Relaxed structures: F-43m BN(110) on F-43m InAs(110)

3 cells of BN(110) on 1 of InAs(110), with [1-1-2] along [1-10]; the film is strained by −2.6% and −2.6% in the plane and +0.6% along its normal. The learned potential PET-MAD placed the film on the substrate, for up to three pairs of terminations. DFT then relaxed up to 6 Å on each side of the interface, with the rest of the substrate held and the rest of the film rigid, and the same atoms of each slab alone.

The strained slab of F-43m BN(110) alone (33 B and 33 N atoms), relaxed in r2SCAN+rVV10:
66
Lattice="4.3047 0 0 0 6.0877 0 0 0 25.92" pbc="T T F"
N 1.257 0.068 6.511
N 4.126 2.096 6.512
N 2.692 4.125 6.512
B 1.086 1.469 6.739
B 3.956 3.498 6.739
B 2.521 5.527 6.738
N 3.39 0.052 7.802
B 3.378 1.566 7.774
N 1.954 2.082 7.802
B 1.944 3.595 7.774
N 0.521 4.111 7.802
B 0.509 5.625 7.773
N 1.228 0.045 9.107
B 1.229 1.568 9.121
N 4.097 2.075 9.107
B 4.1 3.598 9.12
N 2.663 4.104 9.107
B 2.665 5.627 9.12
N 3.383 0.047 10.39
B 3.387 1.572 10.39
N 1.948 2.076 10.39
B 1.952 3.601 10.39
N 0.513 4.105 10.39
B 0.517 5.63 10.39
N 1.23 0.047 11.675
B 1.235 1.572 11.675
N 4.1 2.076 11.675
B 4.105 3.601 11.675
N 2.665 4.105 11.675
B 2.67 5.63 11.675
N 3.383 0.047 12.96
B 3.387 1.572 12.96
N 1.948 2.076 12.96
B 1.952 3.601 12.96
N 0.513 4.105 12.96
B 0.517 5.63 12.96
N 1.23 0.047 14.244
B 1.235 1.572 14.244
N 4.1 2.076 14.244
B 4.105 3.601 14.244
N 2.665 4.105 14.244
B 2.67 5.63 14.244
N 3.383 0.047 15.529
B 3.387 1.572 15.529
N 1.948 2.076 15.529
B 1.952 3.601 15.529
N 0.513 4.105 15.529
B 0.517 5.63 15.529
N 1.229 0.046 16.81
B 1.233 1.57 16.79
N 4.099 2.075 16.81
B 4.103 3.599 16.79
N 2.664 4.104 16.81
B 2.668 5.629 16.79
N 3.394 0.054 18.112
B 3.384 1.569 18.132
N 1.959 2.083 18.112
B 1.949 3.598 18.132
N 0.524 4.113 18.112
B 0.514 5.627 18.132
B 1.081 1.462 19.168
B 3.951 3.492 19.168
B 2.516 5.521 19.168
N 1.258 0.065 19.404
N 4.128 2.094 19.404
N 2.693 4.123 19.404
